Relaxed point defects in Nb4N5 (I4/m)

Each is one defect in a periodic cell, named by the atoms that it adds and removes. Nearby atoms may have rearranged, and its site needn't be the most stable one. Unless it was free, the lattice is the bulk crystal's, which may come from another functional.

Tc in place of one Nb atom (N40Nb31Tc), relaxed in r2SCAN:
72
Lattice="-6.8792 6.8792 0 -6.8792 -6.8792 0 6.8792 0 8.5596" pbc="T T T"
N -8.109 -4.103 -0.001
Nb -7.569 -1.967 0.002
N -9.672 -1.316 0.002
N -2.769 -1.291 0
Nb -11.839 -0.658 0
Nb -4.884 -0.704 0.007
N -0.058 -0.067 0.017
Nb -1.967 0.8 0.011
N -4.054 1.335 0.015
N -8.181 2.801 0.004
N -5.564 4.139 0.005
Nb -7.646 4.882 0.003
Tc -6.101 -5.027 0.056
Nb -4.214 -5.376 2.049
N -3.453 -3.449 2.122
Nb -5.412 -2.705 2.099
N -7.514 -2.097 2.148
N -0.64 -2.137 2.149
Nb -9.597 -1.482 2.127
N -4.766 -0.633 2.146
N -9.029 0.648 2.118
N -2.119 0.644 2.145
N -6.242 2.111 2.107
Nb -1.465 2.727 2.149
N -3.422 3.436 2.144
N -4.762 6.243 2.127
N -6.24 -4.749 2.18
Nb -2.73 -1.51 2.158
Nb -4.162 1.48 2.209
Nb -8.367 2.711 2.177
Nb -5.374 4.151 2.168
N -4.093 -5.557 4.23
Nb -6.162 1.944 4.223
N -1.331 -4.074 4.281
N -5.566 -2.796 4.274
Nb -7.6 -1.939 4.289
Nb -0.716 -1.922 4.266
N -2.805 -1.314 4.286
Nb -4.93 -0.726 4.281
Nb 1.958 -0.731 4.282
N -6.888 0.002 4.276
N 0.009 0.013 4.288
Nb -8.85 0.725 4.288
Nb -1.947 0.72 4.281
N -4.085 1.335 4.326
N -1.315 2.8 4.279
N -5.565 4.071 4.285
N -2.805 5.555 4.273
Nb 0.732 1.964 4.366
N -2.106 -6.234 6.427
Nb -1.433 -4.168 6.387
N -3.404 -3.445 6.426
Nb -5.363 -2.733 6.414
Nb 1.457 -2.691 6.435
N -0.638 -2.098 6.407
Nb -2.715 -1.49 6.441
N -4.759 -0.64 6.43
N 2.124 -0.624 6.422
N -2.139 0.642 6.431
Nb -4.199 1.505 6.438
Nb 2.732 1.493 6.394
N -6.23 2.135 6.435
N 0.631 2.094 6.437
Nb -1.513 2.727 6.405
N -3.463 3.445 6.429
N -0.634 4.743 6.416
Nb -2.722 5.381 6.395
Nb -1.868 0.7 8.545
N -4.041 1.312 8.539
Nb 0.754 1.994 8.522
N 1.326 -2.814 8.551
N 0.045 0.001 8.555
